Relaxed structures: P63/mmc Co(0001) on I41/amd Sn(100)

7 cells of Co(0001) on 2 of Sn(100), with [1-540] along [001]; the film is strained by +3.3% and −2.4% in the plane and −0.5% along its normal. The learned potential PET-MAD placed the film on the substrate, for up to three pairs of terminations. DFT then relaxed up to 6 Å on each side of the interface, with the rest of the substrate held and the rest of the film rigid, and the same atoms of each slab alone.

The interface (Co42Sn16), relaxed in r2SCAN+rVV10:
58
Lattice="-6.3705 0 0 -3.1853 -5.8365 0 0 0 34.56" pbc="T T F"
Sn -6.809 -2.914 6.93
Sn -3.623 -2.914 6.93
Sn -6.81 -5.833 6.969
Sn -3.624 -5.833 6.969
Sn -4.948 -2.92 9.67
Sn -1.763 -2.92 9.67
Sn -5.422 -0.002 9.688
Sn -2.237 -0.002 9.688
Sn -7.109 -2.902 12.543
Sn -6.437 -5.825 12.55
Sn -3.232 -5.823 12.601
Sn -3.938 -2.906 12.581
Sn -8.778 -5.607 15.492
Sn -4.729 -3.081 15.479
Sn -7.787 -2.775 15.458
Sn -2.538 -0.071 15.453
Co -7.01 -5.594 17.73
Co -4.692 -4.76 17.682
Co -2.437 -3.915 17.691
Co -6.493 -3.088 17.73
Co -1.966 -1.428 17.724
Co -4.235 -2.211 17.792
Co -6.079 -0.619 17.805
Co -2.356 -0.058 19.646
Co -3.266 -5.051 19.666
Co -7.369 -4.225 19.658
Co -5.085 -3.409 19.669
Co -2.805 -2.567 19.671
Co -6.912 -1.748 19.697
Co -4.632 -0.885 19.716
Co -7.005 -5.564 21.718
Co -4.731 -4.745 21.714
Co -2.457 -3.904 21.716
Co -6.549 -3.074 21.719
Co -4.278 -2.239 21.717
Co -2.009 -1.399 21.717
Co -6.102 -0.571 21.718
Co -3.29 -5.052 23.676
Co -7.385 -4.218 23.676
Co -5.11 -3.384 23.676
Co -2.835 -2.55 23.676
Co -6.93 -1.716 23.676
Co -4.655 -0.883 23.676
Co -2.38 -0.049 23.676
Co -6.93 -5.607 25.667
Co -4.655 -4.774 25.667
Co -2.38 -3.94 25.667
Co -6.475 -3.106 25.667
Co -4.2 -2.272 25.667
Co -1.925 -1.438 25.667
Co -6.02 -0.605 25.667
Co -3.29 -5.052 27.659
Co -7.385 -4.218 27.659
Co -5.11 -3.384 27.659
Co -2.835 -2.55 27.659
Co -6.93 -1.716 27.659
Co -4.655 -0.883 27.659
Co -2.38 -0.049 27.659

The slab of I41/amd Sn(100) alone (Sn16), relaxed in r2SCAN+rVV10:
16
Lattice="-6.3705 0 0 -3.1853 -5.8365 0 0 0 21.6" pbc="T T F"
Sn -6.81 -5.833 6.63
Sn -3.624 -5.833 6.63
Sn -6.809 -2.914 6.59
Sn -3.623 -2.914 6.59
Sn -4.948 -2.92 9.33
Sn -1.763 -2.92 9.33
Sn -5.422 -0.002 9.348
Sn -2.237 -0.002 9.348
Sn -6.948 -2.92 12.214
Sn -3.762 -2.92 12.214
Sn -3.428 -0.003 12.266
Sn -0.243 -0.003 12.267
Sn -5.175 -2.919 14.975
Sn -1.99 -2.92 14.975
Sn -5.175 0 15.033
Sn -1.989 0 15.032

The strained slab of P63/mmc Co(0001) alone (Co42), relaxed in r2SCAN+rVV10:
42
Lattice="-6.3705 0 0 -3.1853 -5.8365 0 0 0 23.04" pbc="T T F"
Co -6.977 -5.582 6.588
Co -4.702 -4.748 6.588
Co -2.427 -3.914 6.588
Co -6.522 -3.081 6.588
Co -4.247 -2.247 6.588
Co -1.972 -1.413 6.588
Co -6.067 -0.579 6.588
Co -3.29 -5.051 8.505
Co -7.385 -4.217 8.505
Co -5.11 -3.383 8.505
Co -2.834 -2.549 8.505
Co -6.93 -1.716 8.505
Co -4.655 -0.882 8.505
Co -2.38 -0.048 8.505
Co -7.015 -5.565 10.556
Co -4.74 -4.732 10.556
Co -2.464 -3.898 10.556
Co -6.56 -3.064 10.556
Co -4.285 -2.23 10.556
Co -2.009 -1.397 10.556
Co -6.105 -0.563 10.556
Co -3.323 -5.036 12.516
Co -7.418 -4.202 12.516
Co -5.143 -3.369 12.516
Co -2.868 -2.535 12.516
Co -6.963 -1.701 12.516
Co -4.688 -0.867 12.516
Co -2.413 -0.033 12.516
Co -6.963 -5.592 14.507
Co -4.688 -4.758 14.507
Co -2.413 -3.924 14.507
Co -6.508 -3.091 14.507
Co -4.233 -2.257 14.507
Co -1.958 -1.423 14.507
Co -6.053 -0.589 14.507
Co -3.323 -5.036 16.498
Co -7.418 -4.202 16.498
Co -5.143 -3.369 16.498
Co -2.868 -2.535 16.498
Co -6.963 -1.701 16.498
Co -4.688 -0.867 16.498
Co -2.413 -0.033 16.498
